Relaxed point defects in MoIn2O6 (P321)

Each is one defect in a periodic cell, named by the atoms that it adds and removes. Nearby atoms may have rearranged, and its site needn't be the most stable one. Unless it was free, the lattice is the bulk crystal's, which may come from another functional.

One O vacancy (In18Mo9O53, charge +2), loosely relaxed in r2SCAN+rVV10:
80
Lattice="8.8589 0 -4.8031 -4.4295 7.6721 -4.8031 4.4295 7.6721 4.8031" pbc="T T T"
In 1.862 7.637 -7.306
In 5.741 5.42 -7.215
In 5.713 9.944 -7.244
O 4.281 4.155 -6.194
O 1.423 9.45 -6.196
O 5.74 11.941 -6.234
O 7.396 4.569 -6.094
O 0.256 6.659 -6.134
O 7.512 9.406 -6.119
O 3.166 6.745 -5.934
O 5.913 7.064 -5.9
O 4.291 9.295 -5.824
Mo 4.426 7.657 -4.912
In 7.257 2.904 -4.804
In 2.698 4.783 -4.849
Mo -4.367 7.68 -4.768
In -1.035 7.717 -4.813
In 7.762 7.7 -4.781
In 7.221 12.491 -4.78
In 2.628 10.382 -4.679
O 4.149 6.066 -3.844
O -2.917 8.335 -3.756
O 7.691 1.021 -3.69
O 5.892 8.125 -3.675
O 3.225 8.582 -3.692
O 8.682 13.805 -3.714
O 7.352 10.745 -3.562
O 2.975 3.119 -3.517
O 5.712 3.602 -3.523
O 1.382 5.844 -3.485
O -1.292 6 -3.452
O 0.302 8.708 -3.488
O 4.298 11.197 -3.507
O 1.155 11.293 -3.504
O 5.811 13.482 -3.507
O 8.814 3.656 -3.444
O 7.625 5.953 -3.423
O 9.14 8.623 -3.438
Mo 4.484 2.549 -2.509
In 5.61 5.578 -2.522
In 5.64 9.843 -2.49
In 1.302 2.206 -2.376
Mo 0.019 5.13 -2.379
In 1.884 7.655 -2.386
Mo 8.797 10.239 -2.415
Mo 4.378 12.769 -2.396
In 1.225 13.193 -2.446
Mo 0.007 10.244 -2.334
In 10.808 7.851 -2.225
Mo 8.621 5.036 -2.138
O 4.516 4.119 -1.394
O 9.151 6.668 -1.384
O 7.471 9.36 -1.357
O 3.15 1.754 -1.347
O 1.277 4.13 -1.275
O 1.425 9.522 -1.327
O 5.616 11.744 -1.341
O -0.046 11.818 -1.291
O 2.921 12.231 -1.316
O 0.293 6.669 -1.229
O 10.197 9.594 -1.245
O -0.257 1.532 -1.127
O 7.303 4.474 -1.138
O 3.218 6.636 -1.117
O 4.221 9.203 -1.052
O 1.486 14.754 -1.059
O 12.023 6.721 -1.021
O 5.875 6.949 -0.985
In 2.977 4.636 -0.128
Mo 4.375 7.665 0.004
In 7.695 7.692 -0.011
In 2.781 10.576 0.021
O 3.085 8.62 1.029
O 5.819 8.221 1.11
O 3.999 6.108 1.15
O 9.125 8.665 1.214
O 2.953 3.143 1.319
O 7.515 5.981 1.305
O 1.21 11.203 1.302
O 4.372 11.209 1.363

One Mo vacancy (In18Mo8O54, charge -6), loosely relaxed in r2SCAN+rVV10:
80
Lattice="8.8589 0 -4.8031 -4.4295 7.6721 -4.8031 4.4295 7.6721 4.8031" pbc="T T T"
In 5.659 5.859 -7.505
In 2.247 7.515 -7.504
In 5.388 9.642 -7.504
O 4.339 4.183 -6.142
O 7.375 4.534 -6.138
O 0.239 6.689 -6.135
O 7.496 9.339 -6.143
O 1.454 9.493 -6.144
O 5.675 11.793 -6.136
O 3.088 6.795 -5.709
O 5.86 6.949 -5.711
O 4.342 9.272 -5.711
In 7.252 2.831 -4.782
In 2.755 4.747 -4.772
In -1.173 7.651 -4.783
In 7.801 7.685 -4.772
In 2.735 10.585 -4.773
In 7.214 12.537 -4.783
Mo 4.43 7.672 -4.704
O 8.919 3.693 -3.607
O -1.258 5.774 -3.609
O 4.22 6.082 -3.643
O 5.915 8.285 -3.645
O 3.157 8.652 -3.645
O 5.631 13.549 -3.608
O 3.001 3.065 -3.454
O 5.677 3.551 -3.521
O 0.238 8.651 -3.52
O 9.134 8.737 -3.451
O 7.376 10.813 -3.522
O 1.155 11.212 -3.454
O 7.79 1.362 -3.408
O 1.411 5.763 -3.447
O 7.595 6.012 -3.449
O -2.714 7.918 -3.409
O 4.286 11.242 -3.449
O 8.216 13.736 -3.406
Mo 4.496 2.489 -2.414
Mo -0.043 4.913 -2.41
Mo 9.058 5.178 -2.409
In 5.809 5.417 -2.419
In 1.79 7.607 -2.418
In 5.695 9.993 -2.42
Mo -0.089 10.206 -2.413
Mo 8.887 10.32 -2.413
Mo 4.278 12.926 -2.41
In 1.247 1.811 -2.084
In 11.099 7.846 -2.082
In 0.947 13.36 -2.083
O 1.255 3.984 -1.317
O 4.448 4.151 -1.325
O 7.473 4.532 -1.336
O 0.189 6.609 -1.337
O 9.213 6.768 -1.317
O 1.372 9.419 -1.324
O 7.471 9.447 -1.326
O 5.627 11.877 -1.336
O 2.821 12.266 -1.318
O 3.201 1.846 -1.195
O 4.192 9.254 -1.151
O 10.094 9.524 -1.196
O -0.003 11.651 -1.196
O 3.177 6.673 -1.148
O 5.921 7.086 -1.149
In 2.813 4.761 -0.072
Mo 4.43 7.672 -0.086
In 7.759 7.726 -0.072
In 2.72 10.529 -0.072
O 4.334 6.08 0.928
O 5.858 8.385 0.926
O 3.1 8.553 0.928
O 2.862 3.124 1.33
O 1.498 5.916 1.302
O 7.418 6.011 1.301
O 9.152 8.588 1.329
O 4.376 11.089 1.302
O 1.276 11.304 1.33
O 3.349 6.309 3.426
O 6.153 7.418 3.424
O 3.79 9.289 3.426

One Mo vacancy (In18Mo8O54, charge -5, atomic moments summing to 0.9 μB), loosely relaxed in r2SCAN+rVV10:
80
Lattice="8.8589 0 -4.8031 -4.4295 7.6721 -4.8031 4.4295 7.6721 4.8031" pbc="T T T"
In 5.7 5.81 -7.476
In 2.157 7.602 -7.479
In 5.375 9.628 -7.524
O 4.327 4.258 -6.241
O 7.378 4.543 -6.157
O 7.488 9.334 -6.162
O 1.457 9.511 -6.167
O 0.245 6.688 -6.132
O 5.648 11.777 -6.135
O 3.123 6.792 -5.792
O 5.875 6.939 -5.709
O 4.348 9.285 -5.71
In 7.251 2.876 -4.783
In 2.772 4.773 -4.819
In -1.171 7.633 -4.78
In 7.792 7.67 -4.815
In 2.74 10.587 -4.789
In 7.147 12.445 -4.786
Mo 4.435 7.679 -4.704
O 4.217 6.088 -3.664
O 3.14 8.621 -3.663
O 8.93 3.717 -3.615
O -1.232 5.773 -3.613
O 5.904 8.28 -3.646
O 5.69 13.539 -3.563
O 8.269 13.786 -3.553
O 3.018 3.094 -3.476
O 5.679 3.577 -3.525
O 0.239 8.649 -3.527
O 9.111 8.756 -3.478
O 7.345 10.79 -3.519
O 1.158 11.218 -3.454
O 4.292 11.238 -3.452
O 7.783 1.368 -3.434
O 1.429 5.75 -3.448
O 7.61 6.032 -3.438
O -2.731 7.892 -3.42
Mo 4.466 2.526 -2.42
Mo -0.01 4.888 -2.43
Mo 9.046 5.187 -2.409
In 5.802 5.431 -2.42
In 1.789 7.6 -2.399
In 5.682 9.978 -2.4
Mo -0.099 10.195 -2.438
Mo 8.886 10.295 -2.432
Mo 4.293 12.911 -2.397
In 1.005 13.3 -2.081
In 1.238 1.768 -2.043
In 11.096 7.848 -2.037
O 1.264 3.964 -1.318
O 4.443 4.162 -1.317
O 7.473 4.56 -1.331
O 0.215 6.59 -1.326
O 9.237 6.792 -1.307
O 1.362 9.42 -1.329
O 7.475 9.464 -1.318
O 5.615 11.861 -1.32
O 2.834 12.244 -1.314
O 3.2 1.837 -1.2
O 10.079 9.56 -1.192
O -0.05 11.657 -1.22
O 3.192 6.665 -1.131
O 5.91 7.076 -1.124
O 4.179 9.234 -1.137
In 2.812 4.766 -0.052
Mo 4.423 7.668 -0.062
In 7.755 7.734 -0.065
In 2.706 10.502 -0.062
O 5.857 8.405 0.93
O 3.067 8.533 0.947
O 4.317 6.088 0.996
O 2.85 3.107 1.314
O 7.456 6.011 1.304
O 9.141 8.607 1.329
O 4.369 11.068 1.303
O 1.266 11.305 1.314
O 1.551 5.929 1.369
O 6.154 7.387 3.423
O 3.774 9.29 3.441
O 3.39 6.363 3.609

One In vacancy (In17Mo9O54, charge -3), loosely relaxed in r2SCAN+rVV10:
80
Lattice="8.8589 0 -4.8031 -4.4295 7.6721 -4.8031 4.4295 7.6721 4.8031" pbc="T T T"
In 1.884 7.663 -7.23
In 5.793 5.505 -7.131
In 5.786 9.86 -7.13
O 0.22 6.695 -6.166
O 4.383 4.141 -6.13
O 7.397 4.56 -6.114
O 7.59 9.38 -6.056
O 1.353 9.459 -6.121
O 5.638 11.824 -6.049
O 3.144 6.727 -5.867
O 5.854 7.179 -5.888
O 4.22 9.279 -5.879
In 7.257 2.926 -4.861
In 2.786 4.801 -4.852
Mo -4.411 7.681 -4.787
In -1.121 7.66 -4.835
In 7.659 7.653 -4.764
In 2.748 10.527 -4.826
In 7.286 12.458 -4.829
Mo 4.317 7.697 -4.681
O 4.287 6.025 -3.786
O 7.591 0.981 -3.747
O -2.966 8.293 -3.746
O 5.837 8.292 -3.671
O 3.153 8.625 -3.742
O 8.692 13.793 -3.688
O 2.969 3.13 -3.542
O 5.692 3.477 -3.497
O 1.436 5.82 -3.531
O 7.512 5.939 -3.458
O -1.285 6.003 -3.469
O 0.191 8.658 -3.513
O 9.057 8.656 -3.478
O 7.384 10.813 -3.488
O 1.234 11.188 -3.509
O 4.355 11.199 -3.49
O 5.837 13.504 -3.513
O 8.804 3.532 -3.435
O -1.498 10.763 -3.43
In 1.206 2.221 -2.514
Mo 4.4 2.521 -2.443
Mo 8.873 5.091 -2.366
Mo 0.192 5.339 -2.371
In 5.712 5.399 -2.411
In 10.724 7.66 -2.411
In 5.734 9.926 -2.375
Mo 0.17 10.024 -2.363
Mo 8.894 10.246 -2.429
Mo 4.398 12.795 -2.448
In 1.199 13.101 -2.425
O 3.049 1.691 -1.381
O 1.269 4.143 -1.32
O 4.354 4.097 -1.346
O 7.361 4.543 -1.285
O 9.056 6.705 -1.304
O 7.533 9.418 -1.31
O 10.275 9.503 -1.344
O -0.08 11.819 -1.346
O 5.665 11.832 -1.334
O 2.965 12.238 -1.332
O 0.204 6.696 -1.223
O 1.459 9.604 -1.24
O -0.174 1.562 -1.066
O 3.142 6.677 -1.085
O 5.825 7.051 -1.129
O 4.252 9.305 -1.058
O 1.448 14.69 -1.061
O 12.015 6.736 -1.046
Mo 4.273 7.636 -0.157
In 7.644 7.688 -0.013
In 2.799 4.69 0.079
In 2.857 10.622 0.066
O 3.126 8.622 1.047
O 4.179 6.089 1.057
O 5.839 8.226 1.053
O 1.377 5.833 1.338
O 7.497 5.927 1.279
O 9.076 8.631 1.284
O 1.212 11.244 1.3
O 4.362 11.247 1.344

One In vacancy (In17Mo9O54, charge -2, atomic moments summing to 0.8 μB), loosely relaxed in r2SCAN+rVV10:
80
Lattice="8.8589 0 -4.8031 -4.4295 7.6721 -4.8031 4.4295 7.6721 4.8031" pbc="T T T"
Mo 4.43 7.681 -9.592
In 1.88 7.673 -7.2
In 5.784 5.507 -7.13
In 5.768 9.833 -7.099
O 0.216 6.688 -6.156
O 4.381 4.135 -6.14
O 7.385 4.547 -6.121
O 7.615 9.351 -6.102
O 1.356 9.467 -6.109
O 5.638 11.807 -6.05
O 3.151 6.717 -5.862
O 5.859 7.179 -5.884
O 4.206 9.266 -5.87
In 2.794 4.788 -4.857
In -1.155 7.622 -4.867
In 7.259 2.931 -4.846
In 7.652 7.639 -4.754
In 2.762 10.529 -4.833
In 7.22 12.483 -4.789
Mo 4.312 7.687 -4.662
O 4.28 6.021 -3.773
O -2.958 8.326 -3.768
O 7.585 0.972 -3.741
O 5.839 8.288 -3.672
O 3.155 8.624 -3.732
O 8.687 13.789 -3.7
O 0.188 8.633 -3.552
O 2.973 3.133 -3.528
O 5.689 3.481 -3.487
O 1.433 5.811 -3.534
O 7.514 5.919 -3.461
O -1.288 5.995 -3.469
O 9.058 8.654 -3.491
O 7.38 10.814 -3.506
O 1.25 11.15 -3.472
O 4.355 11.203 -3.488
O 5.816 13.527 -3.495
O 8.83 3.518 -3.433
O -1.453 10.875 -3.351
In 1.22 2.211 -2.493
In 1.207 13.111 -2.47
Mo 4.403 2.526 -2.435
Mo 8.878 5.091 -2.37
Mo 0.192 5.34 -2.377
In 5.716 5.404 -2.399
In 10.729 7.661 -2.421
Mo 0.227 9.937 -2.371
In 5.742 9.93 -2.386
Mo 8.899 10.242 -2.437
Mo 4.39 12.79 -2.437
O 10.277 9.51 -1.357
O -0.187 11.798 -1.434
O 3.052 1.717 -1.334
O 1.27 4.145 -1.311
O 4.361 4.11 -1.33
O 7.369 4.54 -1.287
O 9.064 6.698 -1.311
O 7.539 9.42 -1.324
O 5.656 11.831 -1.33
O 2.93 12.236 -1.331
O 0.199 6.685 -1.223
O 1.475 9.58 -1.212
O -0.191 1.555 -1.068
O 3.161 6.72 -1.104
O 5.839 7.063 -1.128
O 4.258 9.328 -1.059
O 1.425 14.676 -1.074
O 12.007 6.723 -1.048
Mo 4.295 7.667 -0.165
In 2.795 4.77 0.022
In 7.656 7.692 -0.015
In 2.88 10.638 0.092
O 4.182 6.095 1.039
O 5.859 8.233 1.055
O 3.144 8.631 1.051
O 1.383 5.835 1.333
O 7.5 5.923 1.275
O 9.067 8.636 1.305
O 1.193 11.253 1.26
O 4.379 11.24 1.364

One interstitial O atom (In18Mo9O55, charge -2), loosely relaxed in r2SCAN+rVV10:
82
Lattice="8.8589 0 -4.8031 -4.4295 7.6721 -4.8031 4.4295 7.6721 4.8031" pbc="T T T"
Mo 4.408 7.682 -9.562
In 2.009 7.711 -7.425
In 5.622 9.859 -7.261
In 5.7 5.426 -7.167
O 7.479 9.307 -6.158
O 1.47 9.495 -6.155
O 4.297 4.169 -6.146
O 7.403 4.493 -6.065
O 0.294 6.722 -6.134
O 5.691 11.805 -6.12
O 3.159 6.82 -5.857
O 5.875 7.016 -5.813
O 4.371 9.341 -5.633
In 2.766 4.821 -4.8
In -1.08 7.651 -4.785
Mo 4.429 7.704 -4.767
In 7.75 7.677 -4.765
In 7.231 12.509 -4.807
In 7.265 2.786 -4.716
In 2.753 10.574 -4.736
O 4.189 6.115 -3.674
O -2.88 8.242 -3.736
O 3.167 8.643 -3.661
O 8.641 13.808 -3.655
O 8.925 3.717 -3.6
O 5.915 8.236 -3.644
O 2.993 3.156 -3.47
O 5.702 3.548 -3.488
O 1.359 5.826 -3.492
O 7.542 5.983 -3.46
O 0.27 8.641 -3.495
O 7.375 10.799 -3.522
O -1.333 5.921 -3.446
O 9.126 8.653 -3.443
O -1.478 10.817 -3.442
O 1.222 11.213 -3.419
O 4.328 11.226 -3.426
O 5.833 13.431 -3.431
O 8.139 1.296 -3.271
In 1.335 2.222 -2.39
Mo 4.473 2.559 -2.367
Mo -0.028 5.079 -2.356
Mo 8.908 5.148 -2.395
In 5.73 5.474 -2.403
In 1.863 7.619 -2.407
In 5.688 9.913 -2.398
Mo -0.017 10.18 -2.36
Mo 8.847 10.202 -2.419
Mo 4.398 12.828 -2.335
In 1.169 13.143 -2.267
In 10.873 7.655 -2.123
O 10.297 9.664 -1.374
O 3.147 1.749 -1.276
O 1.287 4.137 -1.311
O 4.404 4.135 -1.292
O 7.422 4.504 -1.332
O 0.222 6.645 -1.275
O 9.078 6.711 -1.283
O 1.39 9.41 -1.281
O 7.529 9.402 -1.305
O -0.007 11.624 -1.186
O 5.624 11.784 -1.247
O 2.933 12.219 -1.241
O -0.13 1.586 -1.054
O 3.152 6.71 -1.054
O 5.906 7.09 -1.077
O 4.222 9.233 -1.043
O 1.532 14.759 -1
In 2.768 4.8 0.036
Mo 4.422 7.651 0.021
In 7.721 7.662 0.031
O 11.313 7.794 0.018
In 2.745 10.503 0.031
O 4.347 6.018 0.935
O 5.89 8.283 1.095
O 3.178 8.557 1.134
O 9.061 8.667 1.34
O 1.205 11.254 1.279
O 1.475 5.941 1.402
O 7.482 5.954 1.387
O 4.35 11.17 1.361
O 3.654 6.384 3.41

One interstitial O atom (In18Mo9O55, charge -1, atomic moments summing to 0.9 μB), loosely relaxed in r2SCAN+rVV10:
82
Lattice="8.8589 0 -4.8031 -4.4295 7.6721 -4.8031 4.4295 7.6721 4.8031" pbc="T T T"
Mo 4.433 7.677 -9.576
In 1.948 7.67 -7.33
In 5.713 5.441 -7.172
In 5.646 9.877 -7.24
O 4.32 4.167 -6.136
O 7.4 4.544 -6.075
O 0.286 6.694 -6.114
O 7.496 9.338 -6.138
O 1.446 9.489 -6.131
O 5.691 11.814 -6.106
O 3.175 6.779 -5.852
O 5.889 7.048 -5.838
O 4.336 9.319 -5.703
In 2.772 4.81 -4.793
In -1.08 7.658 -4.795
Mo 4.439 7.688 -4.772
In 7.763 7.679 -4.766
In 2.764 10.562 -4.754
In 7.236 12.473 -4.791
In 7.266 2.876 -4.743
O 4.218 6.107 -3.69
O 5.916 8.24 -3.66
O -2.913 8.279 -3.744
O 3.18 8.635 -3.68
O 8.664 13.795 -3.688
O 2.991 3.144 -3.469
O 5.7 3.553 -3.476
O 8.904 3.665 -3.55
O 1.384 5.841 -3.48
O -1.324 5.948 -3.456
O 7.55 5.977 -3.457
O 0.263 8.646 -3.487
O -1.473 10.813 -3.455
O 7.379 10.783 -3.503
O 7.981 1.234 -3.352
O 9.133 8.661 -3.439
O 1.233 11.205 -3.438
O 4.342 11.207 -3.426
O 5.853 13.412 -3.413
In 1.319 2.225 -2.385
Mo 4.47 2.567 -2.366
Mo -0.005 5.107 -2.373
Mo 8.907 5.156 -2.372
In 5.735 5.473 -2.388
In 1.88 7.648 -2.388
In 5.702 9.89 -2.382
Mo -0.013 10.188 -2.373
Mo 8.851 10.222 -2.402
Mo 4.411 12.788 -2.337
In 1.219 13.121 -2.315
In 10.815 7.699 -2.218
O 3.133 1.727 -1.294
O 1.27 4.134 -1.304
O 4.398 4.133 -1.289
O 7.42 4.525 -1.311
O 0.242 6.665 -1.278
O 9.097 6.714 -1.27
O 1.39 9.441 -1.282
O 7.542 9.397 -1.293
O 10.301 9.639 -1.339
O -0.017 11.69 -1.229
O 5.634 11.765 -1.236
O 2.944 12.208 -1.244
O 3.171 6.704 -1.054
O 5.913 7.089 -1.062
O -0.162 1.575 -1.05
O 4.22 9.226 -1.047
O 1.507 14.725 -1.012
In 2.763 4.801 0.035
Mo 4.431 7.654 0.022
O 11.347 7.697 0.025
In 2.752 10.512 0.036
In 7.733 7.672 0.051
O 4.315 6.035 0.982
O 5.891 8.278 1.107
O 3.185 8.586 1.117
O 9.1 8.665 1.335
O 1.211 11.249 1.294
O 1.449 5.925 1.385
O 7.511 5.948 1.379
O 4.353 11.19 1.364
O 3.531 6.456 3.431

One interstitial Mo atom (In18Mo10O54, charge +6), loosely relaxed in r2SCAN+rVV10:
82
Lattice="8.8589 0 -4.8031 -4.4295 7.6721 -4.8031 4.4295 7.6721 4.8031" pbc="T T T"
In 5.485 9.8 -7.605
In 2.104 7.685 -7.528
In 5.733 5.578 -7.274
O 4.214 4.229 -6.24
O 7.359 4.625 -6.158
O 1.461 9.337 -6.221
O 0.347 6.631 -6.085
O 7.217 9.539 -6.014
O 3.136 6.81 -5.893
O 5.768 11.767 -5.932
O 5.844 7.096 -5.796
O 4.45 9.428 -5.785
In 7.765 7.744 -4.912
In 2.605 10.441 -4.865
In 7.236 3.042 -4.782
In 2.683 4.731 -4.809
Mo 4.33 7.506 -4.762
In -0.997 7.699 -4.826
In 7.531 12.729 -4.762
Mo 5.828 10.418 -4.734
O -2.824 8.167 -3.839
O 3.137 8.596 -3.792
O 5.874 8.599 -3.798
O 7.888 1.247 -3.705
O 4.301 6.115 -3.664
O -1.29 5.949 -3.581
O 7.213 10.842 -3.621
O 4.493 11.011 -3.628
O 8.616 14.076 -3.625
O 3.046 3.126 -3.528
O 8.839 3.744 -3.527
O 1.456 5.881 -3.486
O 1.201 11.14 -3.48
O 9.948 11.326 -3.537
O 5.899 13.426 -3.488
O 5.695 3.622 -3.417
O 7.416 6.11 -3.442
O 0.179 8.667 -3.368
O 8.973 8.764 -3.45
In 1.369 2.331 -2.472
Mo 4.511 2.491 -2.454
Mo 0.011 5.151 -2.458
Mo 8.657 5.278 -2.481
In 10.607 7.659 -2.374
Mo -0.063 10.246 -2.428
In 1.403 13.024 -2.441
Mo 8.962 10.247 -2.286
Mo 4.546 12.863 -2.289
In 1.943 7.733 -2.245
In 5.574 5.446 -2.115
In 5.66 9.509 -1.882
O 3.149 1.63 -1.422
O 5.643 11.636 -1.355
O -0.068 11.868 -1.372
O 3.055 12.08 -1.417
O 1.212 4.143 -1.34
O 7.448 4.499 -1.275
O 0.251 6.7 -1.318
O 9.084 6.683 -1.265
O 10.342 9.616 -1.325
O 4.406 3.975 -1.192
O 1.155 9.484 -1.184
O 7.612 9.469 -1.22
O 1.507 14.695 -1.179
O -0.112 1.684 -1.12
O 12.034 6.892 -1.051
O 5.861 7.24 -1.104
O 3.858 9.098 -1.071
O 3.235 6.587 -1.034
In 2.708 4.742 0.002
In 2.667 10.563 0.034
In 7.73 7.627 0.069
Mo 4.317 7.623 0.215
O 5.839 8.333 1.039
O 4.258 6.043 1.118
O 3.099 8.607 1.178
O 9.218 8.635 1.206
O 2.869 3.086 1.324
O 7.619 5.88 1.323
O 4.35 11.222 1.281
O 1.4 5.818 1.431
Mo 4.582 7.798 4.566

One interstitial Mo atom (In18Mo10O54, charge +5, atomic moments summing to 0.9 μB), loosely relaxed in r2SCAN+rVV10:
82
Lattice="8.8589 0 -4.8031 -4.4295 7.6721 -4.8031 4.4295 7.6721 4.8031" pbc="T T T"
In 5.463 9.8 -7.602
In 2.06 7.679 -7.498
In 5.741 5.578 -7.269
O 4.256 4.239 -6.202
O 7.364 4.619 -6.151
O 1.467 9.38 -6.192
O 0.353 6.645 -6.141
O 7.288 9.539 -6.029
O 5.72 11.746 -5.974
O 3.147 6.807 -5.902
O 5.862 7.109 -5.809
O 4.405 9.413 -5.804
In 7.777 7.733 -4.894
In 7.197 3.006 -4.8
In 2.709 4.736 -4.789
Mo 4.338 7.529 -4.781
In -0.993 7.672 -4.844
Mo 5.871 10.397 -4.765
In 2.67 10.469 -4.812
In 7.511 12.703 -4.762
O -2.829 8.168 -3.836
O 3.152 8.584 -3.773
O 5.888 8.597 -3.806
O 7.852 1.211 -3.711
O 4.316 6.127 -3.68
O -1.283 5.947 -3.576
O 7.271 10.839 -3.554
O 4.493 11.064 -3.585
O 8.627 14.046 -3.638
O 3.041 3.125 -3.509
O 8.805 3.732 -3.547
O 1.455 5.876 -3.482
O 8.995 8.742 -3.454
O 1.192 11.147 -3.487
O 9.973 11.333 -3.532
O 5.896 13.431 -3.507
O 5.686 3.626 -3.421
O 7.42 6.103 -3.437
O 0.188 8.654 -3.393
In 1.373 2.32 -2.459
Mo 8.665 5.262 -2.476
Mo 4.522 2.502 -2.422
Mo 0.011 5.136 -2.447
In 10.6 7.675 -2.364
Mo -0.07 10.224 -2.435
In 1.387 13.022 -2.441
In 1.933 7.719 -2.262
Mo 8.907 10.274 -2.324
Mo 4.53 12.828 -2.323
In 5.58 5.459 -2.129
In 5.648 9.579 -1.923
O 3.151 1.635 -1.402
O 10.309 9.612 -1.351
O -0.071 11.86 -1.376
O 3.045 12.093 -1.401
O 1.22 4.143 -1.333
O 7.429 4.511 -1.279
O 0.251 6.692 -1.314
O 9.079 6.677 -1.261
O 5.645 11.673 -1.313
O 4.39 4.004 -1.198
O 1.185 9.479 -1.209
O 7.594 9.466 -1.221
O 1.507 14.688 -1.171
O -0.114 1.672 -1.11
O 12.039 6.87 -1.064
O 5.855 7.248 -1.109
O 3.884 9.12 -1.058
O 3.226 6.601 -1.035
In 2.713 4.753 0.014
In 2.666 10.559 0.037
In 7.726 7.642 0.063
Mo 4.326 7.633 0.201
O 4.254 6.049 1.109
O 5.842 8.323 1.055
O 3.105 8.605 1.175
O 9.204 8.65 1.22
O 2.859 3.079 1.317
O 7.596 5.885 1.313
O 4.349 11.213 1.296
O 1.4 5.817 1.435
Mo 4.572 7.778 4.58

One interstitial In atom (In19Mo9O54, charge +3), loosely relaxed in r2SCAN+rVV10:
82
Lattice="8.8589 0 -4.8031 -4.4295 7.6721 -4.8031 4.4295 7.6721 4.8031" pbc="T T T"
In 1.977 7.573 -7.32
In 5.729 5.466 -7.21
In 5.735 9.93 -7.108
O 4.35 4.149 -6.154
O 1.377 9.327 -6.176
O 5.757 11.925 -6.19
O 7.379 4.536 -6.109
O 7.578 9.495 -6.133
O 0.277 6.702 -5.945
O 5.91 7.132 -5.941
O 3.164 6.702 -5.812
O 4.248 9.26 -5.82
In 7.08 2.83 -4.889
In 7.768 7.799 -4.891
Mo 4.472 7.624 -4.815
In 2.625 10.328 -4.808
In 7.462 12.453 -4.807
In 4.428 12.787 -4.785
In 2.911 4.759 -4.698
In -1.149 7.814 -4.699
O 7.623 1.046 -3.736
O 4.345 6.064 -3.73
O 5.95 8.223 -3.737
O -2.995 8.406 -3.734
O 3.262 8.589 -3.661
O 8.643 13.88 -3.659
O 8.84 3.521 -3.628
O 7.485 5.929 -3.629
O 7.296 10.782 -3.552
O 1.256 11.306 -3.553
O 2.964 3.01 -3.532
O 5.659 3.527 -3.488
O 1.434 5.787 -3.472
O -1.302 6.021 -3.474
O 0.337 8.733 -3.53
O 9.081 8.677 -3.486
O 9.981 11.273 -3.533
O 4.205 11.236 -3.365
O 5.88 13.368 -3.361
Mo 8.859 5.118 -2.842
In 5.571 9.849 -2.517
In 1.312 13.267 -2.517
In 1.258 2.232 -2.408
Mo 4.465 2.463 -2.441
Mo -0.002 5.115 -2.408
In 1.867 7.647 -2.406
Mo 8.761 10.245 -2.44
Mo 0.062 10.306 -2.442
In 5.728 5.411 -2.303
In 10.682 7.677 -2.304
Mo 4.431 12.788 -1.896
O 3.089 1.692 -1.353
O 7.445 4.396 -1.386
O 8.942 6.696 -1.387
O 1.416 9.502 -1.351
O 7.388 9.487 -1.373
O 0.092 11.874 -1.373
O 4.43 4.031 -1.329
O 1.238 4.124 -1.306
O 0.235 6.685 -1.307
O 10.136 9.492 -1.33
O -0.276 1.55 -1.141
O 3.221 6.657 -1.139
O 5.661 11.752 -1.14
O 2.916 12.234 -1.146
O 11.999 6.72 -1.014
O 5.896 7.033 -1.015
O 4.221 9.249 -1.013
O 1.469 14.731 -1.009
In 2.868 4.716 -0.087
Mo 0.019 0.062 -0.014
Mo 4.365 7.659 -0.014
In 7.631 7.908 -0.003
In 2.665 10.444 0.103
O 4.143 6.08 1.067
O 5.803 8.223 1.143
O 3.076 8.55 1.07
O 1.389 5.899 1.172
O 2.972 3.14 1.315
O 9.163 8.599 1.252
O 4.292 11.208 1.329
O 7.626 6.085 1.438

One interstitial In atom (In19Mo9O54, charge +1), loosely relaxed in r2SCAN+rVV10:
82
Lattice="8.8589 0 -4.8031 -4.4295 7.6721 -4.8031 4.4295 7.6721 4.8031" pbc="T T T"
In 5.614 9.859 -7.25
In 5.665 5.524 -7.188
In 1.969 7.714 -7.218
O 1.374 9.455 -6.163
O 5.675 11.791 -6.17
O 4.371 4.144 -6.072
O 7.342 4.518 -6.116
O 0.287 6.715 -6.106
O 7.438 9.37 -6.112
O 3.2 6.683 -5.884
O 5.902 7.095 -5.857
O 4.174 9.23 -5.887
In 2.739 10.648 -5.172
In 7.233 12.428 -4.853
In 7.221 2.861 -4.802
In 2.761 4.817 -4.782
In -1.1 7.655 -4.797
Mo 4.44 7.673 -4.798
In 7.774 7.72 -4.761
O 3.048 8.612 -3.752
O 7.668 0.993 -3.742
O 4.181 6.131 -3.696
O -2.939 8.253 -3.749
O 5.855 8.297 -3.71
O 8.61 13.785 -3.733
O 4.417 11.144 -3.561
O 2.95 3.115 -3.523
O 5.688 3.544 -3.503
O 8.774 3.57 -3.5
O 1.345 5.788 -3.503
O -1.332 5.932 -3.468
O 7.556 6.009 -3.523
O 9.153 8.708 -3.472
O 7.431 10.804 -3.499
O 1.355 11.155 -3.537
O 5.885 13.552 -3.531
O 0.224 8.641 -3.442
O 10.04 11.327 -3.448
Mo 4.418 2.546 -2.479
Mo 8.942 5.169 -2.482
In 5.726 5.495 -2.456
In 1.32 2.164 -2.374
In 1.8 7.517 -2.404
In 10.771 7.683 -2.366
In 5.865 9.887 -2.363
Mo -0.173 10.179 -2.421
In 2.933 10.252 -2.411
Mo 4.573 12.907 -2.409
In 1.314 13.089 -2.37
Mo -0.042 5.081 -2.335
Mo 8.883 10.249 -2.345
O 4.419 4.131 -1.36
O 7.397 4.716 -1.359
O 5.698 11.812 -1.354
O 3.134 1.712 -1.314
O 1.24 4.106 -1.281
O 0.214 6.633 -1.258
O 9.167 6.702 -1.306
O 7.598 9.386 -1.257
O 10.321 9.525 -1.339
O -0.011 11.729 -1.349
O 2.975 12.063 -1.269
O 1.436 9.408 -1.237
O -0.203 1.535 -1.097
O 12.111 6.644 -1.138
O 3.203 6.732 -1.078
O 5.908 7.13 -1.125
O 1.523 14.705 -1.078
O 4.295 9.33 -1.035
In 2.829 4.787 -0.072
Mo 4.476 7.616 0.022
In 7.775 7.604 -0.001
Mo 0.032 15.317 -0.031
In 2.749 10.534 0.344
O 4.314 6.042 1.033
O 5.951 8.236 1.082
O 3.238 8.59 1.103
O 2.902 3.135 1.282
O 1.451 5.881 1.266
O 9.131 8.642 1.282
O 7.566 5.885 1.351
O 4.418 11.163 1.399
